Relaxed structures: amorphous Al0.8Mg0.2O0.85N0.37 on 4H-SiC

The learned potential PET-MAD made the insulator by melting and quenching. DFT then relaxed each cell, the stacks only partly.

A periodic stack with two interfaces, and hydrogen caps where the channel is cut (Al45C120H24Mg11N23O56Si120), relaxed in r2SCAN:
399
Lattice="9.2284 5.328 0 -9.2284 5.328 0 0 0 46.6516" pbc="T T T"
Si 0.001 0.032 0.021
Si 3.124 5.307 0.039
Si 6.172 5.328 0.005
Si -4.602 7.977 -0.003
Si -1.531 7.972 0.019
Si -1.554 2.693 0.079
Si -3.052 5.33 0.051
C 1.55 9.754 0.549
C -3.064 1.77 0.648
C -0.007 1.798 0.646
C -4.595 4.446 0.632
C 1.574 4.439 0.63
C 4.641 4.425 0.644
C -1.5 4.469 0.619
C -6.133 7.101 0.643
C -3.064 7.1 0.632
C 0.017 7.103 0.603
C 3.101 7.112 0.552
C -1.519 9.757 0.617
Si -0.002 1.78 2.523
Si 3.081 1.778 2.511
Si -4.612 4.442 2.511
Si -1.527 4.448 2.517
Si 1.544 4.438 2.509
Si 4.614 4.433 2.523
Si -3.077 7.102 2.525
Si 0.005 7.104 2.499
Si 3.078 7.109 2.487
Si 6.153 7.1 2.521
Si -1.534 9.765 2.512
Si 1.54 9.76 2.483
C -1.538 0.888 3.142
C 1.538 0.888 3.142
C -6.152 3.552 3.142
C -3.076 3.552 3.142
C 0 3.552 3.142
C 3.076 3.552 3.142
C 6.152 3.552 3.142
C -4.614 6.216 3.142
C -1.538 6.216 3.142
C 1.538 6.216 3.142
C 4.614 6.216 3.142
C 0 8.88 3.142
Si -1.538 0.888 5.036
Si 1.538 0.888 5.036
Si -6.152 3.552 5.036
Si -3.076 3.552 5.036
Si 0 3.552 5.036
Si 3.076 3.552 5.036
Si 6.152 3.552 5.036
Si -4.614 6.216 5.036
Si -1.538 6.216 5.036
Si 1.538 6.216 5.036
Si 4.614 6.216 5.036
Si 0 8.88 5.036
C -3.076 1.776 5.666
C 0 1.776 5.666
C 3.076 1.776 5.666
C -7.69 4.44 5.666
C -4.614 4.44 5.666
C -1.538 4.44 5.666
C 1.538 4.44 5.666
C 4.614 4.44 5.666
C 7.69 4.44 5.666
C -3.076 7.104 5.666
C 0 7.104 5.666
C 3.076 7.104 5.666
Si -3.076 1.776 7.554
Si 0 1.776 7.554
Si 3.076 1.776 7.554
Si -7.69 4.44 7.554
Si -4.614 4.44 7.554
Si -1.538 4.44 7.554
Si 1.538 4.44 7.554
Si 4.614 4.44 7.554
Si 7.69 4.44 7.554
Si -3.076 7.104 7.554
Si 0 7.104 7.554
Si 3.076 7.104 7.554
C 0 0 8.178
C -4.614 2.664 8.178
C -1.538 2.664 8.178
C 1.538 2.664 8.178
C 4.614 2.664 8.178
C -6.152 5.328 8.178
C -3.076 5.328 8.178
C 0 5.328 8.178
C 3.076 5.328 8.178
C 6.152 5.328 8.178
C -1.538 7.992 8.178
C 1.538 7.992 8.178
Si 0 0 10.071
Si -4.614 2.664 10.071
Si -1.538 2.664 10.071
Si 1.538 2.664 10.071
Si 4.614 2.664 10.071
Si -6.152 5.328 10.071
Si -3.076 5.328 10.071
Si 0 5.328 10.071
Si 3.076 5.328 10.071
Si 6.152 5.328 10.071
Si -1.538 7.992 10.071
Si 1.538 7.992 10.071
C -3.076 1.776 10.702
C 0 1.776 10.702
C 3.076 1.776 10.702
C -7.69 4.44 10.702
C -4.614 4.44 10.702
C -1.538 4.44 10.702
C 1.538 4.44 10.702
C 4.614 4.44 10.702
C 7.69 4.44 10.702
C -3.076 7.104 10.702
C 0 7.104 10.702
C 3.076 7.104 10.702
H -3.076 1.776 11.772
H 0 1.776 11.772
H 3.076 1.776 11.772
H -7.69 4.44 11.772
H -4.614 4.44 11.772
H -1.538 4.44 11.772
H 1.538 4.44 11.772
H 4.614 4.44 11.772
H 7.69 4.44 11.772
H -3.076 7.104 11.772
H 0 7.104 11.772
H 3.076 7.104 11.772
H -3.076 1.776 15.632
H 0 1.776 15.632
H 3.076 1.776 15.632
H -7.69 4.44 15.632
H -4.614 4.44 15.632
H -1.538 4.44 15.632
H 1.538 4.44 15.632
H 4.614 4.44 15.632
H 7.69 4.44 15.632
H -3.076 7.104 15.632
H 0 7.104 15.632
H 3.076 7.104 15.632
C -3.076 1.776 16.702
C 0 1.776 16.702
C 3.076 1.776 16.702
C -7.69 4.44 16.702
C -4.614 4.44 16.702
C -1.538 4.44 16.702
C 1.538 4.44 16.702
C 4.614 4.44 16.702
C 7.69 4.44 16.702
C -3.076 7.104 16.702
C 0 7.104 16.702
C 3.076 7.104 16.702
Si 0 0 17.333
Si -4.614 2.664 17.333
Si -1.538 2.664 17.333
Si 1.538 2.664 17.333
Si 4.614 2.664 17.333
Si -6.152 5.328 17.333
Si -3.076 5.328 17.333
Si 0 5.328 17.333
Si 3.076 5.328 17.333
Si 6.152 5.328 17.333
Si -1.538 7.992 17.333
Si 1.538 7.992 17.333
C 0 0 19.227
C -4.614 2.664 19.227
C -1.538 2.664 19.227
C 1.538 2.664 19.227
C 4.614 2.664 19.227
C -6.152 5.328 19.227
C -3.076 5.328 19.227
C 0 5.328 19.227
C 3.076 5.328 19.227
C 6.152 5.328 19.227
C -1.538 7.992 19.227
C 1.538 7.992 19.227
Si -3.076 1.776 19.85
Si 0 1.776 19.85
Si 3.076 1.776 19.85
Si -7.69 4.44 19.85
Si -4.614 4.44 19.85
Si -1.538 4.44 19.85
Si 1.538 4.44 19.85
Si 4.614 4.44 19.85
Si 7.69 4.44 19.85
Si -3.076 7.104 19.85
Si 0 7.104 19.85
Si 3.076 7.104 19.85
C -3.076 1.776 21.738
C 0 1.776 21.738
C 3.076 1.776 21.738
C -7.69 4.44 21.738
C -4.614 4.44 21.738
C -1.538 4.44 21.738
C 1.538 4.44 21.738
C 4.614 4.44 21.738
C 7.69 4.44 21.738
C -3.076 7.104 21.738
C 0 7.104 21.738
C 3.076 7.104 21.738
Si -1.538 0.888 22.369
Si 1.538 0.888 22.369
Si -6.152 3.552 22.369
Si -3.076 3.552 22.369
Si 0 3.552 22.369
Si 3.076 3.552 22.369
Si 6.152 3.552 22.369
Si -4.614 6.216 22.369
Si -1.538 6.216 22.369
Si 1.538 6.216 22.369
Si 4.614 6.216 22.369
Si 0 8.88 22.369
C -1.538 0.888 24.262
C 1.538 0.888 24.262
C -6.152 3.552 24.262
C -3.076 3.552 24.262
C 0 3.552 24.262
C 3.076 3.552 24.262
C 6.152 3.552 24.262
C -4.614 6.216 24.262
C -1.538 6.216 24.262
C 1.538 6.216 24.262
C 4.614 6.216 24.262
C 0 8.88 24.262
Si -0.003 1.769 24.896
Si 3.079 1.781 24.917
Si -7.687 4.441 24.888
Si -4.621 4.445 24.89
Si -1.544 4.441 24.899
Si 1.535 4.427 24.899
Si 4.607 4.44 24.904
Si 7.685 4.444 24.897
Si -3.078 7.109 24.89
Si 0 7.099 24.872
Si 3.074 7.103 24.876
Si 6.147 7.092 24.891
C 3.059 7.105 26.748
C -0.026 1.749 26.79
C 3.079 1.782 26.831
C -4.639 4.45 26.783
C -1.572 4.438 26.809
C 1.509 4.402 26.785
C 4.578 4.447 26.783
C 7.678 4.441 26.809
C -3.078 7.121 26.771
C -0.002 7.088 26.754
C 6.127 7.079 26.793
C 1.538 9.766 26.776
Si -1.524 7.986 27.334
Si 4.58 7.999 27.345
Si -1.564 2.647 27.374
Si -6.165 5.339 27.429
Si -0.009 5.305 27.375
Si 3.019 5.336 27.43
Si -3.123 5.357 27.423
Si 1.538 7.981 27.351
Si 0.005 10.627 27.431
Si 1.509 2.618 27.455
Si 4.626 2.696 27.476
Si 6.105 5.283 27.463
O -1.681 2.587 29.036
O -4.579 2.676 29.003
O 0.008 5.318 29.032
O -3.22 5.531 29.038
O 1.5 7.922 29.012
O -1.386 8.04 29.032
O 1.336 2.399 29.081
O -6.184 5.367 29.106
N 2.916 5.393 29.116
O 0.162 10.463 29.082
N 4.776 2.818 29.195
N 5.996 5.279 29.243
Al 6.047 7.118 29.64
Al 4.281 4.53 29.848
Al 1.512 6.107 30.056
Mg -1.616 6.157 30.093
Al -2.763 8.652 30.113
Al 0.136 8.772 30.073
Mg -0.107 3.391 30.151
Mg -5.898 3.617 30.243
Al -7.685 6.146 30.193
Al -4.52 6.441 30.282
O -6.221 7.028 31.095
O -3.039 7.186 31.089
O 1.446 9.64 31.059
N 0.317 7.08 31.178
O -1.485 9.476 31.192
O 0.068 1.56 31.258
O -1.392 4.574 31.311
O 1.289 4.569 31.288
O -4.455 4.721 31.274
N -3.116 1.901 31.481
O 3.008 7.316 31.541
Al 7.717 6 31.569
Al 2.596 3.361 31.812
N 4.2 4.51 31.812
Al -2.923 3.848 31.89
Al 4.424 6.43 32.127
Al -0.052 5.524 32.192
Al 1.496 8.254 32.307
Al 0.175 1.729 33.228
O 1.691 2.781 33.179
Mg -5 5.009 33.188
Al -1.371 9.209 33.162
N 8.067 5.656 33.3
O 2.63 9.077 33.428
O -3.178 4.346 33.589
O 0.073 8.269 33.579
O -1.072 2.913 33.659
Al 4.792 4.287 33.699
O -0.468 5.659 33.857
O 4.761 6.203 33.925
O -2.861 8.86 34.075
Mg -2.444 1.537 34.261
Al -1.555 4.415 34.409
O 1.064 0.921 34.619
O -5.744 6.105 34.701
Al 2.33 2.437 34.809
O 3.761 3.5 34.815
Al -7.049 4.696 34.84
Mg 3.392 7.298 35.255
Al 0.269 7.664 35.307
O -5.487 3.793 35.752
Al -0.102 0.36 35.913
N 0.861 9.392 35.947
O -1.539 1.404 35.974
Mg -3.098 8.004 36.001
N 1.717 6.531 36.118
N 1.143 3.085 36.198
O -1.537 4.288 36.186
Al -5.009 5.393 36.223
O -3.457 6.099 36.594
N -1.057 7.467 36.684
Al -0.703 2.781 36.852
Al 1.533 4.76 36.942
Al -1.615 5.762 37.297
Al 1.929 2.06 37.604
N -6.142 5.897 37.596
N 0.415 0.812 37.676
Al -7.688 4.635 37.666
Al 0.715 7.166 37.661
O 5.578 3.314 37.888
O 0.205 5.474 37.971
O 2.659 3.728 38.139
Mg -1.527 8.704 38.381
Mg -4.284 6.553 38.462
N -1.021 2.856 38.661
N 0.93 8.588 38.757
Al 4.225 3.752 39.003
N -2.457 5.676 39.17
Al -0.418 1.252 39.26
Al -2.222 3.897 39.369
O -3.65 3.049 39.885
O 4.369 5.331 39.901
N -5.064 7.518 40.157
O -2.012 8.355 40.212
Al 5.66 6.618 40.295
N 0.981 0.743 40.525
N 7.317 5.839 40.466
Mg 1.432 9.348 40.484
Al -2.544 6.761 40.65
Al -6.443 6.344 40.923
O -5.942 4.563 41.075
Al -4.537 3.546 41.436
Al 6.916 4.199 41.497
Al -0.439 0.675 41.701
Al 3.723 5.583 41.687
O 4.541 7.12 41.673
Al -4.601 7.907 41.921
N 4.989 4.362 42.392
N -2.981 7.116 42.374
O -0.726 9.662 42.379
O 2.216 5.812 42.52
O -3.316 4.014 42.552
O -6.054 7.064 42.556
O -0.539 1.968 42.758
Mg -0.187 9.023 44.123
Al -3.041 3.649 44.188
Al 4.764 4.446 44.242
Al 1.735 6.044 44.158
Al -2.977 6.999 44.169
Al -6.207 7.044 44.303
Al -0.095 1.916 44.365
N 1.52 2.514 44.947
O 1.444 7.8 44.87
N -4.561 7.953 44.871
O -0.107 0.152 45.023
O -4.339 2.822 45.015
O 3.221 5.285 44.993
O 6.069 5.254 45.044
O -6.058 5.442 45
O -2.962 5.35 45.006
O 0.313 5.384 44.973
O -1.615 7.901 44.997
O -1.574 2.796 45.051
Si -4.561 2.685 46.609
Si 1.558 2.658 46.628
Si -6.122 5.331 46.613
Si 0.072 5.331 46.586
Si 1.546 7.965 46.557

A periodic stack with two interfaces, and hydrogen caps where the channel is cut (Al45C120H24Mg11N23O56Si120), relaxed in r2SCAN:
399
Lattice="9.2284 5.328 0 -9.2284 5.328 0 0 0 45.2389" pbc="T T T"
Si 4.663 2.704 0.01
Si 0.03 5.348 0.002
Si 1.603 2.732 0.094
Si -3.038 5.31 0.092
Si -6.061 5.369 0.081
Si 3.104 5.362 0.064
Si 1.555 8.027 0.088
C -1.478 9.772 0.479
C -3.05 1.803 0.587
C 0.045 1.806 0.601
C 3.122 1.815 0.647
C -1.489 4.446 0.619
C -7.651 4.487 0.616
C 4.656 4.477 0.611
C -3.026 7.115 0.616
C 0.017 7.121 0.593
C -4.572 4.447 0.68
C 1.561 4.485 0.679
C 3.083 7.132 0.663
Si -3.071 1.781 2.481
Si 0.001 1.775 2.499
Si 3.085 1.782 2.531
Si -4.606 4.436 2.539
Si -1.528 4.434 2.511
Si 1.537 4.449 2.542
Si 4.625 4.448 2.504
Si -7.689 4.452 2.517
Si -3.061 7.11 2.506
Si -0.005 7.105 2.505
Si 3.08 7.107 2.532
Si -1.524 9.765 2.45
C -1.538 0.888 3.142
C 1.538 0.888 3.142
C -6.152 3.552 3.142
C -3.076 3.552 3.142
C 0 3.552 3.142
C 3.076 3.552 3.142
C 6.152 3.552 3.142
C -4.614 6.216 3.142
C -1.538 6.216 3.142
C 1.538 6.216 3.142
C 4.614 6.216 3.142
C 0 8.88 3.142
Si -1.538 0.888 5.036
Si 1.538 0.888 5.036
Si -6.152 3.552 5.036
Si -3.076 3.552 5.036
Si 0 3.552 5.036
Si 3.076 3.552 5.036
Si 6.152 3.552 5.036
Si -4.614 6.216 5.036
Si -1.538 6.216 5.036
Si 1.538 6.216 5.036
Si 4.614 6.216 5.036
Si 0 8.88 5.036
C -3.076 1.776 5.666
C 0 1.776 5.666
C 3.076 1.776 5.666
C -7.69 4.44 5.666
C -4.614 4.44 5.666
C -1.538 4.44 5.666
C 1.538 4.44 5.666
C 4.614 4.44 5.666
C 7.69 4.44 5.666
C -3.076 7.104 5.666
C 0 7.104 5.666
C 3.076 7.104 5.666
Si -3.076 1.776 7.554
Si 0 1.776 7.554
Si 3.076 1.776 7.554
Si -7.69 4.44 7.554
Si -4.614 4.44 7.554
Si -1.538 4.44 7.554
Si 1.538 4.44 7.554
Si 4.614 4.44 7.554
Si 7.69 4.44 7.554
Si -3.076 7.104 7.554
Si 0 7.104 7.554
Si 3.076 7.104 7.554
C 0 0 8.178
C -4.614 2.664 8.178
C -1.538 2.664 8.178
C 1.538 2.664 8.178
C 4.614 2.664 8.178
C -6.152 5.328 8.178
C -3.076 5.328 8.178
C 0 5.328 8.178
C 3.076 5.328 8.178
C 6.152 5.328 8.178
C -1.538 7.992 8.178
C 1.538 7.992 8.178
Si 0 0 10.071
Si -4.614 2.664 10.071
Si -1.538 2.664 10.071
Si 1.538 2.664 10.071
Si 4.614 2.664 10.071
Si -6.152 5.328 10.071
Si -3.076 5.328 10.071
Si 0 5.328 10.071
Si 3.076 5.328 10.071
Si 6.152 5.328 10.071
Si -1.538 7.992 10.071
Si 1.538 7.992 10.071
C -3.076 1.776 10.702
C 0 1.776 10.702
C 3.076 1.776 10.702
C -7.69 4.44 10.702
C -4.614 4.44 10.702
C -1.538 4.44 10.702
C 1.538 4.44 10.702
C 4.614 4.44 10.702
C 7.69 4.44 10.702
C -3.076 7.104 10.702
C 0 7.104 10.702
C 3.076 7.104 10.702
H -3.076 1.776 11.772
H 0 1.776 11.772
H 3.076 1.776 11.772
H -7.69 4.44 11.772
H -4.614 4.44 11.772
H -1.538 4.44 11.772
H 1.538 4.44 11.772
H 4.614 4.44 11.772
H 7.69 4.44 11.772
H -3.076 7.104 11.772
H 0 7.104 11.772
H 3.076 7.104 11.772
H -3.076 1.776 15.632
H 0 1.776 15.632
H 3.076 1.776 15.632
H -7.69 4.44 15.632
H -4.614 4.44 15.632
H -1.538 4.44 15.632
H 1.538 4.44 15.632
H 4.614 4.44 15.632
H 7.69 4.44 15.632
H -3.076 7.104 15.632
H 0 7.104 15.632
H 3.076 7.104 15.632
C -3.076 1.776 16.702
C 0 1.776 16.702
C 3.076 1.776 16.702
C -7.69 4.44 16.702
C -4.614 4.44 16.702
C -1.538 4.44 16.702
C 1.538 4.44 16.702
C 4.614 4.44 16.702
C 7.69 4.44 16.702
C -3.076 7.104 16.702
C 0 7.104 16.702
C 3.076 7.104 16.702
Si 0 0 17.333
Si -4.614 2.664 17.333
Si -1.538 2.664 17.333
Si 1.538 2.664 17.333
Si 4.614 2.664 17.333
Si -6.152 5.328 17.333
Si -3.076 5.328 17.333
Si 0 5.328 17.333
Si 3.076 5.328 17.333
Si 6.152 5.328 17.333
Si -1.538 7.992 17.333
Si 1.538 7.992 17.333
C 0 0 19.227
C -4.614 2.664 19.227
C -1.538 2.664 19.227
C 1.538 2.664 19.227
C 4.614 2.664 19.227
C -6.152 5.328 19.227
C -3.076 5.328 19.227
C 0 5.328 19.227
C 3.076 5.328 19.227
C 6.152 5.328 19.227
C -1.538 7.992 19.227
C 1.538 7.992 19.227
Si -3.076 1.776 19.85
Si 0 1.776 19.85
Si 3.076 1.776 19.85
Si -7.69 4.44 19.85
Si -4.614 4.44 19.85
Si -1.538 4.44 19.85
Si 1.538 4.44 19.85
Si 4.614 4.44 19.85
Si 7.69 4.44 19.85
Si -3.076 7.104 19.85
Si 0 7.104 19.85
Si 3.076 7.104 19.85
C -3.076 1.776 21.738
C 0 1.776 21.738
C 3.076 1.776 21.738
C -7.69 4.44 21.738
C -4.614 4.44 21.738
C -1.538 4.44 21.738
C 1.538 4.44 21.738
C 4.614 4.44 21.738
C 7.69 4.44 21.738
C -3.076 7.104 21.738
C 0 7.104 21.738
C 3.076 7.104 21.738
Si -1.538 0.888 22.369
Si 1.538 0.888 22.369
Si -6.152 3.552 22.369
Si -3.076 3.552 22.369
Si 0 3.552 22.369
Si 3.076 3.552 22.369
Si 6.152 3.552 22.369
Si -4.614 6.216 22.369
Si -1.538 6.216 22.369
Si 1.538 6.216 22.369
Si 4.614 6.216 22.369
Si 0 8.88 22.369
C -1.538 0.888 24.262
C 1.538 0.888 24.262
C -6.152 3.552 24.262
C -3.076 3.552 24.262
C 0 3.552 24.262
C 3.076 3.552 24.262
C 6.152 3.552 24.262
C -4.614 6.216 24.262
C -1.538 6.216 24.262
C 1.538 6.216 24.262
C 4.614 6.216 24.262
C 0 8.88 24.262
Si 0.001 1.773 24.887
Si -4.627 4.436 24.9
Si -1.544 4.432 24.898
Si 1.536 4.433 24.898
Si 4.607 4.434 24.89
Si -6.16 7.097 24.905
Si -3.082 7.104 24.872
Si -0.003 7.099 24.892
Si 3.068 7.101 24.918
Si 6.147 7.098 24.912
Si -1.544 9.762 24.878
Si 1.533 9.764 24.885
C -3.108 7.091 26.744
C 1.491 9.746 26.745
C -0.017 1.756 26.764
C -4.666 4.421 26.787
C -1.574 4.408 26.798
C 1.514 4.413 26.8
C 4.575 4.406 26.782
C -6.188 7.075 26.817
C -0.029 7.074 26.793
C 3.037 7.079 26.833
C 6.12 7.072 26.83
C -1.579 9.737 26.758
Si -1.575 7.961 27.344
Si -1.55 2.615 27.416
Si 1.5 2.634 27.43
Si -6.228 5.277 27.438
Si -3.134 5.313 27.366
Si -0.028 5.295 27.39
Si 3.054 5.292 27.43
Si 6.107 5.274 27.397
Si 9.178 5.307 27.384
Si -4.645 7.949 27.396
Si 1.492 7.999 27.436
Si 4.572 7.985 27.454
O 6.075 5.025 29.046
O -3.131 5.442 28.981
O -1.406 2.587 29.055
O -4.699 2.717 29.052
O 1.441 2.656 29.124
O 3.076 5.096 29.09
O -6.465 5.259 29.069
O 0.022 5.275 29.061
N 9.053 5.32 29.093
O -4.601 7.853 29.066
O -1.637 7.954 29.055
O 1.332 8.157 29.055
Al 7.588 4.4 29.982
Al -3.193 6.998 30.023
Al 1.241 9.756 29.973
Al -0.144 1.666 30.09
Mg -1.729 4.241 30.133
Al 1.503 4.531 30.161
Mg -6.184 6.907 30.249
Al 4.589 4.627 30.281
Al -0.423 6.901 30.333
Al 4.508 7.954 30.753
O 1.121 6.143 31.03
O 0.016 3.303 31.105
O 6.011 3.53 31.052
O 2.996 3.821 31.136
N -1.889 6.125 31.106
O -7.756 5.812 31.192
O 7.801 5.928 31.227
O 4.888 6.219 31.176
N -0.093 8.677 31.246
O -4.463 6.535 31.392
N -3.245 3.356 31.694
O 3.021 8.372 31.665
Al 6.395 6.795 32.044
Al 1.383 7.602 31.96
Al -3.185 5.256 32.097
Al -1.18 9.697 32.619
Al -3.698 7.708 32.653
Al 0.147 3.258 32.884
Al 2.731 3.622 32.897
Al -7.757 5.758 33.005
O 1.599 2.209 33.057
O 1.251 4.627 33.311
O 6.591 5.635 33.383
O -2.268 8.494 33.548
Al 3.274 8.451 33.506
N 4.315 3.433 33.722
O -6.403 4.84 33.835
N -3.236 5.903 33.818
N 1.712 7.478 33.78
O -1.207 2.767 33.856
N 0.039 10.231 33.886
O -4.571 2.727 34.448
Mg -2.889 3.785 34.368
Al 5.786 4.36 34.424
Al 0.883 5.902 34.516
Mg -1.229 1.013 34.837
Al 0.515 8.6 34.793
Al -2.31 7.006 34.969
N -0.482 7.058 35.173
O 1.998 1.465 35.517
Mg 3.898 2.454 35.571
Al -6.686 5.155 35.583
O 6.071 5.511 35.864
O -3.283 8.323 35.911
N 0.587 4.649 36.006
Mg 4.775 7.024 36.102
Al 1.178 2.842 36.301
N 1.365 9.27 36.361
O -2.934 3.223 36.609
O -5.25 5.428 36.628
O -2.352 5.87 36.656
Al -0.578 5.945 36.678
O -0.307 1.657 36.804
O 2.91 6.604 36.757
N 2.818 3.516 36.91
Al -3.62 4.787 37.126
Al 6.372 4.26 37.157
Al 1.935 5.137 37.321
Al 1.79 7.799 37.505
Al -8.87 5.159 37.566
Al -1.644 2.51 37.816
N 0.435 6.612 38.048
N -1.284 9.873 38.011
Al -5.874 5.701 38.423
O 5.133 4.456 38.5
Al 3.532 3.528 38.562
O -2.949 1.807 38.797
O -0.66 3.582 38.772
O -4.267 4.779 38.809
N -7.545 5.173 38.868
O -5.289 7.228 39.042
O 2.655 7.832 39.136
N 2.19 4.674 39.258
O -2.15 7.56 39.451
Al -0.519 6.895 39.561
Al 5.77 5.69 39.655
Al -1.397 9.185 39.691
Mg -4.306 3.022 39.84
Mg -3.672 6.486 39.825
Al 0.463 4.212 39.94
Al 2.722 6.226 40.097
Al 1.755 9.124 40.108
O 4.444 6.422 40.575
N 0.059 8.405 40.655
O 6.943 4.957 40.756
O -0.645 5.603 40.809
O -3.305 3.54 41.439
O 0.644 3.392 41.534
N -6.319 3.84 41.552
O -4.033 6.104 41.628
N 1.778 6.289 41.665
Mg -1.661 4.361 42.25
Al 0.065 7.044 42.151
Al -4.62 4.443 42.396
Mg 7.703 4.477 42.55
Mg -3.162 1.88 42.621
Al 1.593 4.662 42.714
Al 2.955 7.361 42.658
Al 0.236 2.116 42.837
Al -7.384 4.552 42.882
Al -3.249 6.972 42.92
N 0.312 0.215 43.3
N -1.512 7.76 43.253
N -1.39 2.675 43.43
O 0.091 5.375 43.545
O 6.279 5.433 43.527
N 4.441 8.063 43.517
O -4.448 7.985 43.643
O 1.511 8.167 43.631
O 1.6 2.953 43.683
O -5.979 5.312 43.672
O -3.056 5.288 43.666
O 2.95 5.441 43.673
Si 0.079 0.073 45.114
Si -1.499 2.679 45.139
Si -1.497 7.958 45.064
Si -4.62 2.684 45.208
Si 6.19 5.367 45.152
